Relaxed surfaces of PdS2 (Pbca)

Miller indices refer to the conventional cell with roughly a = 5.5 Å, b = 5.6 Å, c = 15.1 Å. A slab's termination, or an adsorbate's site, needn't be the most stable one. Unless it was free, the lattice is the bulk crystal's, which may come from another functional.

A (001) slab (8 Pd and 16 S atoms), relaxed in r2SCAN+rVV10:
24
Lattice="5.4611 0 0 0 5.5577 0 0 0 26.8526" pbc="T T F"
S 0.573 0.024 7.111
S 2.157 2.803 7.111
Pd 0.008 2.184 7.766
Pd 2.722 4.963 7.766
S 3.298 1.572 8.371
S 4.893 4.351 8.371
S 0.569 1.206 10.92
S 2.161 3.985 10.92
Pd 2.725 0.591 11.563
Pd 0.005 3.369 11.563
S 3.302 2.76 12.175
S 4.89 5.539 12.175
S 0.571 2.76 14.677
S 2.159 5.539 14.677
Pd 5.456 0.591 15.289
Pd 2.736 3.369 15.289
S 3.3 1.206 15.932
S 4.892 3.985 15.932
S 0.568 1.572 18.482
S 2.163 4.351 18.482
Pd 2.739 2.184 19.086
Pd 5.453 4.963 19.086
S 3.304 0.024 19.741
S 4.888 2.803 19.741

A (001) slab (8 Pd and 16 S atoms), relaxed in r2SCAN+rVV10:
24
Lattice="5.4611 0 0 0 5.5577 0 0 0 26.802" pbc="T T F"
S 0.572 1.603 7.121
S 2.159 4.382 7.121
Pd 2.717 2.224 7.789
Pd 0.014 5.003 7.789
S 3.3 0.054 8.375
S 4.892 2.833 8.375
S 0.57 0.058 10.873
S 2.16 2.837 10.873
Pd 5.455 2.228 11.483
Pd 2.737 5.007 11.483
S 3.3 1.612 12.13
S 4.892 4.391 12.13
S 0.569 1.167 14.672
S 2.162 3.946 14.672
Pd 2.724 0.551 15.319
Pd 0.006 3.33 15.319
S 3.301 2.721 15.929
S 4.891 5.5 15.929
S 0.569 2.725 18.427
S 2.161 5.504 18.427
Pd 5.447 0.555 19.013
Pd 2.744 3.334 19.013
S 3.302 1.176 19.681
S 4.889 3.955 19.681
